Relaxed structures from a DFT study of an extra N atom in amorphous Ta4N5

They can include metastable forms, forms that only their symmetry keeps from distorting, and reference structures, such as a clean host or a free molecule. Many lattices were held, and may come from another functional. Learned potentials proposed many of the starting structures, and made any amorphous part.

A cell of the glass with one added N atom (66 N and 52 Ta atoms), relaxed in r2SCAN:
118
Lattice="10.8983 -0.045 0.0814 -0.0471 11.2938 0.0448 0.0775 0.0437 11.3738" pbc="T T T"
Ta 1.462 0.045 0.094
N 7.641 1.262 0.196
N 4.347 7.32 0.228
N 10.525 9.809 0.193
Ta 6.047 2.75 0.343
N 7.72 9.559 0.3
Ta 0.986 8.128 0.421
N 10.221 6.774 0.537
N 4.72 4.358 0.729
Ta 8.518 5.627 0.677
Ta 6.161 11.098 0.663
Ta 3.109 2.916 0.83
N 4.609 1.316 0.877
Ta 6.483 8.033 1.004
Ta 9.015 11.252 0.977
N 4.894 9.535 1.137
N 2.287 9.624 1.096
N 9.717 3.908 1.377
N 1.413 4.124 1.524
Ta 9.222 8.417 1.474
N 1.942 1.235 1.775
Ta 0.104 2.364 1.758
Ta 3.587 11.04 2.012
N 1.686 7.168 2.081
Ta 3.63 8.135 2.09
N 7.269 5.171 2.217
N 9.146 1.442 2.457
N 6.456 2.74 2.506
N 8.856 10.155 2.638
Ta 5.336 4.562 2.727
N 5.907 11.153 2.829
Ta 8.406 3.525 2.925
N 4.042 6.176 2.853
Ta 2.269 5.321 3.014
N 3.546 3.461 3.072
N 6.065 7.824 3.075
N 9.459 7.585 3.296
Ta 7.834 6.548 3.633
Ta 0.44 8.118 3.588
Ta 6.986 9.741 3.563
Ta 2.371 1.935 3.723
N 3.125 0.158 3.884
N 0.333 1.948 3.88
Ta 9.737 0.192 3.993
Ta 6.59 1.399 3.978
N 9.126 4.93 4.128
N 2.986 8.288 4.112
N 0.152 10.026 4.067
N 1.034 6.077 4.475
N 5.873 5.249 4.635
Ta 4.774 7.151 4.666
N 8.087 2.562 4.788
N 7.828 11.076 4.883
N 5.032 1.691 5.015
Ta 3.688 9.98 5.042
N 5.515 9.226 5.13
Ta 4.355 3.72 5.202
Ta 10.062 5.825 5.613
N 2.439 2.702 5.701
N 8.13 6.851 5.667
Ta 2.001 7.583 5.801
N 10.682 7.846 5.803
Ta 1.971 4.773 5.859
N 10.252 0.408 6.007
Ta 0.514 2.235 6.008
Ta 0.125 9.886 6.19
N 10.887 4.054 6.312
N 2.115 9.558 6.322
Ta 6.708 5.53 6.541
N 5.523 7.118 6.577
Ta 7.667 2.712 6.665
N 5.763 3.468 6.875
Ta 4.909 1.248 6.984
N 4.206 10.669 7.07
Ta 8.48 11.147 7.126
Ta 8.944 8.035 7.154
N 6.792 0.857 7.269
Ta 5.412 8.976 7.29
N 8.313 4.513 7.392
N 2.077 6.176 7.372
N 7.343 9.436 7.435
N 10.018 6.242 7.848
Ta 4.059 6.292 7.789
N 8.985 1.912 7.955
N 0.737 2.27 8.078
N 0.526 10.721 8.181
N 3.793 2.108 8.398
Ta 10.082 3.906 8.376
Ta 2.287 9.627 8.363
N 6.11 5.615 8.575
Ta 0.814 6.701 8.74
N 3.93 8.215 8.726
Ta 5.382 3.58 8.883
N 3.643 4.665 9.095
Ta 8.149 6.11 9.093
Ta 2.271 3.142 9.221
N 0.867 4.671 9.226
Ta 10.375 1.137 9.286
N 8.841 8.049 9.291
N 8.734 10.967 9.274
Ta 7.206 1.174 9.372
Ta 10.287 9.515 9.45
Ta 7.211 9.394 9.611
N 1.129 8.521 9.656
N 7.122 3.213 9.934
Ta 5.608 7.149 9.903
N 2.814 10.786 9.859
N 5.716 10.885 9.888
Ta 4.233 1.024 10.219
N 9.349 4.803 10.219
Ta 4.315 9.404 10.558
N 2.284 1.85 10.697
N 1.82 6.461 10.792
Ta 3.558 5.53 10.888
Ta 8.982 2.9 10.982
N 7.141 6.469 11.021
Ta 0.396 5.063 11.309
N 10.589 1.341 11.389

A cell of the glass with one added N atom (66 N and 52 Ta atoms), relaxed in r2SCAN:
118
Lattice="11.1636 0.2478 0.2012 0.2435 11.2191 0.0495 0.196 0.0477 11.1104" pbc="T T T"
Ta 1.345 3.382 0.224
N 5.893 4.279 0.219
N 1.573 8.731 0.16
Ta 11.368 10.601 0.304
N 0.368 1.338 0.444
N 3.09 4.632 0.66
N 5.299 6.886 0.678
N 7.908 9.63 0.702
N 5.848 1.271 0.787
Ta 3.631 8.39 0.762
Ta 4.451 2.87 0.974
N 0.35 5.179 1.041
Ta 7.086 5.81 1.043
N 10.337 8.848 1.212
N 8.902 4.844 1.591
Ta 6.429 8.455 1.6
N 3.63 10.594 1.571
Ta 2.002 0.981 1.775
N 2.422 7.007 1.77
N 8.047 0.733 2.12
N 0.852 10.576 2.084
N 1.46 3.04 2.204
Ta 0.96 8.395 2.212
Ta 10.165 1.04 2.313
Ta 10.077 6.707 2.392
Ta 9.055 9.835 2.446
Ta 1.889 5.2 2.556
N 4.055 2.292 2.735
N 4.601 8.398 2.671
Ta 6.306 1.481 2.86
N 6.795 6.452 2.94
N 6.644 3.449 3.388
Ta 8.551 4.155 3.417
N 7.22 9.273 3.389
Ta 3.792 10.1 3.503
N 9.842 2.69 3.594
N 3.723 5.199 3.575
N 5.096 0.15 3.711
N 9.99 8.311 3.668
Ta 3.353 7.241 3.879
Ta 0.72 2.64 3.963
N 10.055 10.979 4.048
N 2.109 8.887 4.073
Ta 1.143 10.869 4.142
N 0.845 4.671 4.235
Ta 7.947 7.537 4.241
N 9.369 5.83 4.272
Ta 5.724 5.358 4.367
Ta 3.925 1.675 4.702
N 7.278 0.963 4.801
Ta 6.604 10.307 5.047
Ta 9.179 1.424 5.27
N 4.848 9.289 5.333
N 2.933 11.232 5.282
N 2.252 2.731 5.357
Ta 2.784 4.731 5.444
Ta 10.183 9.407 5.363
N 11.244 1.358 5.543
Ta 6.458 2.831 5.517
N 4.696 3.928 5.702
Ta 10.965 6.127 5.701
N 6.726 6.572 5.74
N 8.544 3.261 5.792
N 0.318 7.717 5.846
N 8.239 9.168 5.863
N 3.2 6.798 6.042
Ta 8.264 5.249 6.131
Ta 2.207 8.604 6.328
Ta 5.084 7.641 6.396
N 5.026 1.516 6.537
Ta 1.603 1.262 6.663
N 1.139 5.112 6.819
Ta 4.137 10.789 7.002
N 6.277 10.42 7.196
N 9.511 6.52 7.279
N 8.6 0.769 7.408
N 10.35 9.758 7.46
Ta 4.162 3.261 7.651
N 3.903 8.823 7.712
Ta 8.296 10.016 7.778
N 1.878 10.75 7.834
Ta 8.896 2.881 7.854
Ta 6.461 1.125 7.992
N 7.543 4.653 8.012
N 10.964 2.101 8.14
Ta 2.687 5.924 8.097
N 1.528 7.816 8.12
N 2.41 2.408 8.19
Ta 10.668 7.876 8.186
Ta 0.776 3.735 8.262
N 6.168 7.64 8.313
Ta 7.843 6.685 8.544
Ta 10.989 11.287 8.517
N 4.413 4.955 8.717
N 5.366 2.395 9.13
N 8.796 8.5 9.068
Ta 5.597 9.422 9.109
N 10.015 4.108 9.232
N 4.085 10.943 9.187
Ta 2.485 9.262 9.322
N 7.103 10.88 9.482
Ta 6.786 3.645 9.552
Ta 2.116 0.918 9.687
N 1.492 4.952 9.667
N 8.196 2.325 9.955
N 3.36 7.221 10.016
N 10.901 7.173 10.192
N 9.981 11.265 10.209
Ta 10.342 2.255 10.288
N 8.293 6.137 10.408
Ta 4.535 5.679 10.65
Ta 10.241 5.283 10.872
Ta 1.572 6.648 10.978
Ta 9.147 8.056 11.044
Ta 4.49 0.162 11.1
N 3.195 1.969 11.125
N 5.587 9.396 11.136
Ta 8.02 0.496 11.226

A cell of the glass after its guest was taken out (65 N and 52 Ta atoms), relaxed in r2SCAN:
117
Lattice="11.1636 0.2478 0.2012 0.2435 11.2191 0.0495 0.196 0.0477 11.1104" pbc="T T T"
Ta 1.363 3.401 0.237
N 5.902 4.267 0.228
N 1.571 8.742 0.156
Ta 11.338 10.592 0.307
N 0.35 1.334 0.459
N 3.095 4.621 0.642
N 5.307 6.876 0.687
Ta 3.642 8.407 0.741
N 7.912 9.63 0.696
N 5.816 1.232 0.757
Ta 4.46 2.815 0.925
Ta 7.086 5.798 1.045
N 0.36 5.187 1.051
N 10.333 8.842 1.216
N 3.629 10.615 1.53
N 8.924 4.855 1.587
Ta 6.431 8.458 1.581
Ta 1.993 0.977 1.772
N 2.435 7.012 1.772
N 8.034 0.724 2.114
N 0.849 10.577 2.084
N 1.479 3.038 2.212
Ta 0.968 8.402 2.216
Ta 10.163 1.041 2.32
Ta 10.087 6.72 2.37
Ta 9.058 9.835 2.446
Ta 1.895 5.195 2.552
N 4.079 2.293 2.707
N 4.61 8.41 2.657
Ta 6.296 1.473 2.843
N 6.812 6.407 2.955
N 6.657 3.437 3.393
Ta 8.544 4.168 3.412
N 7.222 9.248 3.374
Ta 3.781 10.11 3.473
N 9.826 2.69 3.599
N 3.724 5.209 3.584
N 5.095 0.141 3.687
N 9.991 8.307 3.661
Ta 3.373 7.25 3.85
Ta 0.708 2.636 3.963
N 2.12 8.879 4.071
Ta 1.148 10.869 4.148
N 10.059 10.983 4.056
N 0.862 4.673 4.232
N 9.371 5.841 4.278
Ta 7.958 7.529 4.257
Ta 5.728 5.366 4.392
Ta 3.943 1.667 4.704
N 7.277 0.954 4.796
Ta 6.62 10.304 5.015
Ta 9.174 1.41 5.291
N 2.253 2.728 5.339
N 4.822 9.307 5.348
N 2.912 11.212 5.312
Ta 10.21 9.399 5.353
Ta 6.461 2.811 5.517
Ta 2.806 4.726 5.452
N 11.245 1.366 5.556
N 4.696 3.899 5.697
Ta 10.98 6.117 5.696
N 8.543 3.242 5.816
N 6.73 6.569 5.761
N 0.344 7.704 5.846
N 8.275 9.111 5.841
N 3.21 6.821 6.04
Ta 8.276 5.235 6.145
Ta 2.241 8.604 6.336
Ta 5.101 7.652 6.43
N 5.068 1.522 6.551
Ta 1.617 1.271 6.669
N 1.162 5.115 6.813
Ta 4.263 10.815 6.914
N 6.34 10.395 7.146
N 9.52 6.525 7.267
N 8.597 0.769 7.422
N 10.387 9.768 7.443
Ta 4.148 3.222 7.664
Ta 8.303 10.012 7.731
N 3.918 8.938 7.767
Ta 8.883 2.875 7.877
N 7.553 4.652 8.021
N 1.976 10.887 7.992
Ta 6.423 1.097 8.073
N 10.96 2.108 8.145
Ta 2.703 5.92 8.106
N 1.547 7.853 8.108
N 2.374 2.453 8.199
Ta 10.674 7.884 8.177
Ta 0.741 3.764 8.259
N 6.122 7.565 8.338
Ta 7.836 6.679 8.539
Ta 10.947 11.299 8.524
N 4.41 4.925 8.726
N 8.784 8.505 9.04
Ta 5.614 9.405 9.093
N 5.316 2.393 9.194
N 9.994 4.091 9.263
Ta 2.46 9.301 9.354
Ta 6.756 3.646 9.546
N 7.084 10.862 9.5
Ta 1.94 1.012 9.713
N 1.462 4.966 9.669
N 8.16 2.302 9.933
N 3.362 7.216 10.012
N 10.908 7.196 10.176
N 9.951 11.277 10.22
Ta 10.323 2.259 10.309
N 8.306 6.154 10.411
Ta 4.538 5.68 10.65
Ta 10.259 5.308 10.87
Ta 1.573 6.66 10.984
Ta 9.141 8.065 11.026
Ta 4.647 11.317 11.021
N 3.151 1.942 11.107
N 5.601 9.368 11.125
Ta 7.972 0.495 11.226

A cell of the glass after its guest was taken out (65 N and 52 Ta atoms), relaxed in r2SCAN:
117
Lattice="11.1636 0.2478 0.2012 0.2435 11.2191 0.0495 0.196 0.0477 11.1104" pbc="T T T"
Ta 1.347 3.376 0.227
N 5.867 4.283 0.191
N 1.568 8.733 0.187
Ta 11.359 10.597 0.291
N 0.427 1.335 0.438
N 3.083 4.624 0.644
N 7.866 9.732 0.631
N 5.257 6.847 0.694
N 5.857 1.381 0.818
Ta 3.604 8.37 0.809
Ta 4.434 2.868 0.962
N 0.336 5.159 1.03
Ta 7.074 5.782 0.998
N 10.289 8.883 1.125
N 8.907 4.822 1.527
Ta 6.428 8.417 1.532
N 3.746 10.626 1.538
Ta 2.077 0.958 1.777
N 2.376 6.987 1.773
N 8.058 0.767 2.107
N 0.902 10.576 2.051
N 1.471 3.021 2.215
Ta 0.912 8.402 2.193
Ta 10.233 1.084 2.342
Ta 10.051 6.705 2.307
Ta 9.011 9.861 2.348
Ta 1.879 5.179 2.555
N 4.029 2.267 2.73
N 4.587 8.328 2.682
Ta 6.282 1.481 2.871
N 6.799 6.344 2.914
N 7.191 9.246 3.294
N 6.614 3.431 3.382
Ta 8.519 4.154 3.361
N 9.939 8.312 3.54
Ta 3.892 10.052 3.467
N 9.823 2.7 3.617
N 3.702 5.217 3.579
N 5.09 0.146 3.768
Ta 3.326 7.221 3.949
Ta 0.708 2.587 3.971
N 10.093 11.001 3.96
N 2.151 8.905 4.073
Ta 1.193 10.844 4.107
N 0.851 4.639 4.243
Ta 7.957 7.498 4.188
N 9.359 5.817 4.253
Ta 5.725 5.324 4.382
Ta 3.892 1.652 4.693
N 7.276 0.949 4.75
Ta 6.739 10.242 5.007
Ta 10.199 9.397 5.231
Ta 9.141 1.301 5.34
N 2.212 2.712 5.416
N 5.036 9.238 5.404
N 3.009 11.093 5.433
Ta 6.431 2.78 5.508
Ta 2.766 4.727 5.453
N 11.246 1.283 5.566
N 4.636 3.81 5.646
Ta 10.953 6.015 5.737
N 6.706 6.553 5.725
N 0.279 7.616 5.7
N 8.26 8.901 5.699
N 8.496 3.181 5.817
Ta 8.247 5.168 6.109
N 3.126 6.946 6.074
Ta 1.78 8.889 6.334
Ta 5.032 7.569 6.412
N 4.974 1.353 6.541
Ta 1.611 1.121 6.63
N 1.143 5.116 6.846
Ta 4.382 10.559 7.106
N 9.445 6.535 7.232
N 10.612 9.737 7.335
Ta 8.47 10.055 7.336
N 6.407 10.296 7.408
N 8.605 0.828 7.459
Ta 4.184 3.259 7.634
Ta 8.931 2.914 7.878
N 1.776 10.661 7.854
Ta 6.46 1.097 8.008
N 7.52 4.636 7.983
N 10.977 2.085 8.125
N 2.454 2.273 8.139
Ta 2.668 5.926 8.102
N 1.492 7.812 8.089
Ta 10.598 7.883 8.178
Ta 0.865 3.667 8.251
N 6.008 7.58 8.339
Ta 7.771 6.648 8.489
Ta 10.898 11.306 8.528
N 4.394 4.966 8.683
N 8.593 8.666 8.943
N 5.332 2.412 9.125
N 10.079 4.093 9.201
N 3.979 10.709 9.17
Ta 2.335 9.246 9.333
Ta 6.565 9.205 9.404
Ta 6.763 3.648 9.532
Ta 2.142 0.873 9.662
N 1.469 4.943 9.678
N 6.771 11.248 9.804
N 8.237 2.407 9.979
N 3.334 7.264 10.002
N 10.851 7.188 10.131
Ta 10.398 2.278 10.3
N 8.297 6.103 10.332
N 9.95 11.323 10.254
Ta 4.504 5.7 10.625
Ta 10.25 5.284 10.814
Ta 1.533 6.647 10.97
Ta 9.049 8.07 10.965
Ta 4.872 11.313 10.963
N 3.23 1.911 11.104
N 5.508 9.323 11.122
Ta 7.942 0.612 11.225

A cell of the glass after its guest was taken out (65 N and 52 Ta atoms), relaxed in r2SCAN:
117
Lattice="11.1636 0.2478 0.2012 0.2435 11.2191 0.0495 0.196 0.0477 11.1104" pbc="T T T"
N 1.569 8.747 0.115
Ta 1.336 3.415 0.23
N 5.884 4.235 0.163
N 0.344 1.378 0.443
N 7.844 9.73 0.56
N 3.109 4.634 0.68
N 5.273 6.859 0.653
Ta 3.59 8.361 0.718
N 5.897 1.376 0.837
Ta 4.473 2.858 0.953
Ta 7.09 5.704 1.031
N 0.334 5.163 1.067
N 10.293 8.913 1.094
N 3.68 10.736 1.401
N 8.889 4.79 1.612
Ta 6.418 8.392 1.56
N 2.336 6.992 1.692
Ta 1.981 0.97 1.758
N 0.847 10.583 2.032
N 8.076 0.77 2.097
Ta 0.898 8.406 2.126
N 1.546 3.041 2.244
Ta 10.196 1.07 2.33
Ta 8.965 9.857 2.32
Ta 10.041 6.689 2.357
Ta 1.968 5.191 2.504
N 4.553 8.419 2.602
N 4.166 2.412 2.77
Ta 6.338 1.51 2.88
N 6.711 6.459 2.87
N 7.187 9.262 3.297
Ta 3.846 10.183 3.307
N 6.683 3.485 3.396
Ta 8.598 4.125 3.482
N 9.931 8.34 3.498
N 5.11 0.158 3.694
N 9.894 2.659 3.665
N 3.653 5.593 3.727
Ta 0.755 2.613 3.994
N 2.162 8.897 4.033
N 10.072 10.985 3.957
Ta 1.189 10.81 4.092
N 0.934 4.729 4.227
Ta 7.865 7.487 4.175
Ta 5.782 5.137 4.346
N 9.342 5.857 4.288
Ta 3.631 7.593 4.259
N 7.302 0.927 4.734
Ta 3.92 1.7 4.665
Ta 6.589 10.245 5.074
N 4.934 9.033 5.213
Ta 10.18 9.376 5.222
N 3.053 11.213 5.234
Ta 9.154 1.299 5.332
N 0.135 0.995 5.359
N 2.255 2.736 5.429
Ta 2.758 4.773 5.499
Ta 6.453 2.768 5.605
N 4.64 3.856 5.636
N 6.535 6.598 5.624
N 11.42 7.779 5.723
N 8.229 9.033 5.667
N 8.525 3.229 5.805
Ta 10.933 5.975 5.793
Ta 8.12 5.241 6.092
N 3.34 6.806 6.251
Ta 1.848 8.539 6.366
N 4.909 1.352 6.495
Ta 1.657 1.087 6.65
N 1.187 5.121 6.885
Ta 5.002 7.856 6.904
Ta 4.148 10.437 7.021
N 9.425 6.523 7.255
N 10.59 9.647 7.33
N 6.358 10.227 7.267
N 8.507 0.862 7.389
Ta 8.496 10.088 7.368
N 1.927 10.315 7.404
Ta 4.179 3.203 7.589
Ta 6.334 1.051 7.936
Ta 8.874 2.928 7.879
N 7.537 4.657 8.01
N 10.92 2.074 8.118
N 1.445 7.658 8.135
N 2.417 2.254 8.178
Ta 0.817 3.637 8.238
Ta 2.754 5.897 8.165
Ta 10.542 7.837 8.274
Ta 11.106 11.23 8.492
Ta 7.811 6.616 8.581
N 6.104 7.618 8.592
N 4.519 4.828 8.724
N 8.676 8.649 9.002
N 5.175 2.147 9.24
N 10.067 4.112 9.21
N 3.824 10.793 9.166
Ta 2.373 9.23 9.266
Ta 6.553 3.586 9.39
Ta 2.046 1.025 9.737
N 1.549 4.877 9.684
Ta 6.758 9.236 9.701
N 6.844 11.237 9.737
N 8.183 2.456 9.959
N 3.357 7.253 9.957
N 9.977 11.334 10.14
N 10.839 7.117 10.185
Ta 10.316 2.26 10.262
N 8.307 6.064 10.409
Ta 4.553 5.669 10.634
Ta 4.649 0.236 10.776
Ta 10.214 5.247 10.884
Ta 1.562 6.647 10.953
Ta 9.078 8.011 11.037
Ta 7.992 0.635 11.194
N 3.192 1.928 11.156
N 5.503 9.408 11.191
Ta 11.535 10.659 11.354

A cell of the glass after its guest was taken out (65 N and 52 Ta atoms), relaxed in r2SCAN:
117
Lattice="11.1636 0.2478 0.2012 0.2435 11.2191 0.0495 0.196 0.0477 11.1104" pbc="T T T"
Ta 1.355 3.406 0.24
N 5.855 4.218 0.179
N 1.51 8.747 0.163
Ta 11.284 10.612 0.314
N 0.352 1.375 0.476
N 5.243 6.86 0.634
N 7.808 9.722 0.557
N 3.111 4.606 0.738
Ta 3.556 8.385 0.73
N 5.777 1.319 0.873
Ta 4.41 2.865 0.933
N 0.32 5.154 1.04
Ta 7.039 5.74 1.02
N 10.28 8.904 1.123
N 3.716 10.726 1.427
Ta 6.365 8.385 1.524
N 8.868 4.814 1.604
N 2.291 6.985 1.676
Ta 2.007 0.989 1.777
N 8.03 0.799 2.128
N 0.868 10.592 2.056
N 1.488 3.065 2.238
Ta 0.895 8.402 2.169
Ta 8.93 9.87 2.303
Ta 10.182 1.094 2.356
Ta 10.055 6.692 2.351
Ta 1.978 5.203 2.526
N 4.514 8.361 2.614
N 4.081 2.403 2.756
Ta 6.261 1.521 2.901
N 6.705 6.402 2.891
N 7.178 9.211 3.258
Ta 3.847 10.134 3.301
N 6.646 3.491 3.405
Ta 8.559 4.147 3.449
N 9.923 8.341 3.504
N 9.843 2.695 3.629
N 5.047 0.167 3.75
N 3.641 5.606 3.699
Ta 0.719 2.656 3.995
N 10.063 11.012 3.964
Ta 7.901 7.456 4.139
N 2.163 8.949 4.117
Ta 1.169 10.896 4.107
N 0.953 4.732 4.247
N 9.379 5.843 4.298
Ta 5.761 5.169 4.391
Ta 3.571 7.575 4.376
N 7.267 0.948 4.747
Ta 3.856 1.748 4.654
Ta 6.729 10.251 4.994
N 4.984 8.979 5.237
Ta 10.204 9.392 5.189
Ta 9.124 1.303 5.372
N 2.922 11.13 5.424
N 11.21 1.372 5.545
N 2.214 2.737 5.472
Ta 2.773 4.798 5.521
Ta 6.435 2.783 5.6
N 4.614 3.81 5.617
N 6.634 6.522 5.64
Ta 11.012 6.123 5.727
N 0.384 7.683 5.667
N 8.278 8.905 5.662
N 8.543 3.208 5.865
Ta 8.197 5.218 6.108
N 3.647 6.56 6.263
N 4.918 1.41 6.499
Ta 1.662 9.247 6.481
Ta 4.553 10.611 6.647
Ta 1.533 1.145 6.652
N 1.176 5.158 6.88
Ta 5.054 7.827 6.932
N 9.517 6.494 7.211
N 6.505 10.248 7.202
N 10.723 9.754 7.303
Ta 8.522 9.994 7.354
N 8.589 0.803 7.477
Ta 4.173 3.204 7.597
N 3.686 9.104 7.697
Ta 8.856 2.905 7.934
Ta 6.389 1.026 7.975
N 7.566 4.665 8.026
N 1.554 7.754 8.028
N 1.791 10.812 8.049
N 10.927 2.101 8.155
N 2.411 2.269 8.182
Ta 2.771 5.931 8.18
Ta 10.67 7.861 8.173
Ta 0.865 3.692 8.286
Ta 7.905 6.618 8.562
N 6.242 7.636 8.575
Ta 10.841 11.315 8.591
N 4.548 4.813 8.74
N 8.816 8.636 8.948
N 5.202 2.119 9.25
N 10.087 4.147 9.185
Ta 2.296 9.199 9.327
Ta 6.514 3.618 9.388
Ta 1.956 0.957 9.69
N 1.676 4.872 9.686
Ta 6.896 9.241 9.786
N 6.834 11.26 9.802
N 8.156 2.484 10.01
N 3.315 7.225 9.993
N 10.865 7.083 10.12
Ta 10.331 2.331 10.318
N 9.877 11.371 10.286
N 8.311 6.073 10.417
Ta 4.519 5.643 10.646
Ta 4.672 0.2 10.739
Ta 10.169 5.208 10.928
Ta 1.522 6.644 10.952
Ta 9.13 8.007 10.989
N 5.387 9.396 11.028
N 3.163 1.882 11.1
Ta 7.924 0.706 11.231

A cell of the glass after its guest was taken out (65 N and 52 Ta atoms), relaxed in r2SCAN:
117
Lattice="11.1636 0.2478 0.2012 0.2435 11.2191 0.0495 0.196 0.0477 11.1104" pbc="T T T"
N 1.537 8.731 0.128
Ta 1.379 3.421 0.2
N 5.847 4.234 0.22
N 0.323 1.335 0.379
N 7.821 9.686 0.548
N 3.095 4.622 0.719
N 5.242 6.861 0.656
Ta 3.561 8.378 0.732
N 5.848 1.355 0.849
Ta 4.452 2.858 0.957
N 0.297 5.127 1.015
Ta 7.058 5.711 1.043
N 10.264 8.864 1.076
N 3.662 10.727 1.406
N 8.86 4.77 1.628
Ta 6.396 8.377 1.57
Ta 1.942 0.941 1.694
N 2.301 6.988 1.697
N 0.823 10.567 2.03
N 8.057 0.761 2.104
Ta 0.868 8.393 2.137
N 1.535 3.008 2.21
Ta 10.18 1.033 2.32
Ta 10.017 6.671 2.338
Ta 8.949 9.84 2.307
Ta 1.927 5.192 2.501
N 4.535 8.434 2.611
N 4.187 2.454 2.784
Ta 6.337 1.518 2.888
N 6.676 6.485 2.858
N 7.163 9.28 3.294
Ta 3.819 10.201 3.325
N 6.696 3.502 3.386
Ta 8.601 4.124 3.52
N 9.912 8.335 3.471
N 9.881 2.637 3.638
N 5.099 0.176 3.694
N 3.622 5.611 3.724
Ta 0.741 2.592 3.955
N 10.067 10.985 3.976
N 2.151 8.922 4.056
Ta 1.173 10.829 4.102
N 0.919 4.71 4.224
Ta 7.849 7.49 4.154
Ta 5.752 5.147 4.301
N 9.331 5.874 4.3
Ta 3.606 7.622 4.279
Ta 3.963 1.716 4.678
N 7.317 0.932 4.758
Ta 6.577 10.254 5.055
N 4.909 9.059 5.213
Ta 10.191 9.36 5.191
Ta 9.18 1.348 5.327
N 3.056 11.236 5.253
N 2.249 2.73 5.355
N 0.317 7.516 5.422
Ta 2.754 4.759 5.476
N 11.277 1.288 5.619
Ta 6.475 2.784 5.579
N 4.645 3.862 5.609
N 6.478 6.612 5.594
N 8.232 9.041 5.652
N 8.6 3.307 5.8
Ta 10.945 6.003 5.783
Ta 8.065 5.304 6.092
N 3.312 6.832 6.229
Ta 1.777 8.641 6.39
N 4.975 1.39 6.482
Ta 1.704 1.158 6.631
N 1.188 5.102 6.891
Ta 4.984 7.876 6.916
Ta 4.149 10.447 7.036
N 9.449 6.481 7.246
N 6.369 10.246 7.247
N 10.62 9.578 7.269
Ta 8.485 10.036 7.375
N 8.636 0.832 7.459
N 1.878 10.411 7.469
Ta 4.286 3.293 7.598
Ta 6.378 1.065 7.934
Ta 8.707 2.904 7.876
N 7.464 4.674 7.985
N 2.623 2.317 8.107
Ta 2.794 5.959 8.137
N 1.444 7.682 8.136
N 0.34 1.56 8.307
Ta 0.96 3.642 8.345
Ta 10.541 7.794 8.308
Ta 10.961 11.154 8.482
Ta 7.794 6.623 8.567
N 6.117 7.657 8.592
N 4.583 4.909 8.736
N 10.116 4.029 9.02
N 8.7 8.634 8.99
N 5.257 2.21 9.188
N 3.81 10.835 9.174
Ta 2.343 9.252 9.288
Ta 6.606 3.61 9.465
Ta 1.953 1.056 9.66
N 1.716 4.897 9.674
Ta 6.784 9.233 9.739
N 6.843 11.243 9.757
N 3.346 7.275 9.972
N 8.216 2.517 10.113
N 9.917 11.317 10.145
N 10.824 7.006 10.173
Ta 10.279 2.268 10.262
N 8.273 5.989 10.39
Ta 4.516 5.675 10.651
Ta 4.636 0.184 10.769
Ta 10.125 5.135 10.911
Ta 1.552 6.643 10.953
Ta 9.06 7.952 11.018
N 3.202 1.897 11.092
Ta 7.986 0.633 11.218
N 5.472 9.403 11.18
Ta 11.481 10.618 11.353

A cell of the glass with one added N atom (66 N and 52 Ta atoms), relaxed in r2SCAN:
118
Lattice="11.4578 0.0755 -0.0784 0.0746 11.0263 -0.0759 -0.0789 -0.076 11.0974" pbc="T T T"
Ta 6.372 7.711 0.096
Ta 4.38 5.249 0.215
Ta 10.698 4.764 0.273
N 0.262 6.579 0.333
Ta 9.752 10.115 0.299
Ta 0.816 8.6 0.47
N 8.125 8.613 0.548
Ta 5.519 2.596 0.735
Ta 3.74 8.666 0.674
N 3.776 10.635 0.771
N 6.785 0.835 0.856
N 1.605 1.593 1.02
N 6.299 5.923 1.07
N 10.457 0.984 1.18
N 1.141 4.139 1.201
Ta 9.929 7.483 1.192
Ta 8.557 1.948 1.254
Ta 8.193 5.022 1.626
N 2.425 7.819 1.835
N 5.569 8.734 1.882
N 0.997 10.01 1.897
N 6.855 3.316 2.021
N 9.832 3.749 1.955
N 3.461 5.274 2.018
Ta 1.427 6.05 1.976
Ta 2.866 3.291 2.126
Ta 5.429 10.998 2.075
N 4.191 1.704 2.181
Ta 0.08 2.517 2.167
N 9.678 9.48 2.33
Ta 2.425 0.285 2.514
Ta 7.677 8.841 2.603
N 8.593 6.953 2.785
Ta 5.597 4.86 2.885
Ta 11.007 10.936 2.989
N 8.879 1.503 3.326
Ta 10.155 5.246 3.477
Ta 1.48 8.751 3.479
N 6.674 10.256 3.614
N 7.739 4.875 3.707
N 4.271 10.742 3.74
N 0.668 6.166 3.752
N 5.431 6.549 4.035
Ta 10.298 8.076 3.973
Ta 7.325 2.781 4.054
N 2.838 3.431 4.14
Ta 5.191 8.634 4.082
N 11.316 3.58 4.17
Ta 4.498 1.904 4.277
N 1.37 10.797 4.251
Ta 1.386 1.998 4.594
N 5.438 3.777 4.734
Ta 7.569 6.844 4.721
N 3.225 8.522 4.737
N 8.522 8.79 4.733
Ta 9.964 2.048 4.96
N 9.77 6.379 5.298
Ta 7.743 10.587 5.293
Ta 1.064 4.952 5.4
N 0.522 8.385 5.374
Ta 3.156 10.53 5.364
N 6.496 1.514 5.683
N 8.564 3.356 5.706
Ta 11.418 10.496 5.802
N 3.081 1.55 5.856
N 2.969 5.678 5.855
N 6.049 8.12 5.854
N 9.373 0.338 6.022
Ta 5.133 6.225 6.111
Ta 3.368 3.606 6.18
Ta 2.312 7.468 6.213
N 0.225 1.501 6.262
N 7.094 5.651 6.325
Ta 6.539 3.58 6.553
Ta 10.998 7.342 6.822
N 11.334 4.836 6.888
Ta 9.24 4.919 6.884
N 1.867 10.199 6.981
N 7.303 10.135 7.138
N 4.528 10.593 7.093
N 4.837 4.58 7.424
N 4.121 7.549 7.538
N 10.713 9.407 7.509
Ta 5.969 0.99 7.68
Ta 0.22 2.881 7.754
Ta 5.614 9.119 7.754
Ta 2.995 0.903 7.881
Ta 9.25 10.834 7.928
N 9.527 6.68 8.05
N 1.254 7.45 8.039
N 2.334 2.951 8.121
N 7.98 4.153 8.302
N 10.492 1.257 8.526
Ta 1.06 9.524 8.717
N 7.698 1.182 8.889
Ta 4.295 3.369 8.897
Ta 2.985 7.08 9.089
Ta 9.104 2.661 9.216
N 4.622 1.29 9.336
N 1.802 0.337 9.421
N 7.007 6.906 9.394
N 8.711 9.656 9.509
Ta 8.822 7.591 9.568
N 11.09 3.515 9.694
N 2.84 5.182 9.668
N 5.767 9.287 9.793
Ta 7.355 4.957 9.954
Ta 7.076 10.763 10.083
N 2.297 8.648 10.167
Ta 1.618 3.699 10.273
N 5.718 3.936 10.328
N 11.361 10.128 10.259
Ta -0.031 1.122 10.489
N 4.369 7.067 10.643
Ta 3.001 1.057 10.796
N 8.988 5.972 10.923
N 3.503 3.093 11.047
N 8.378 3.42 10.988
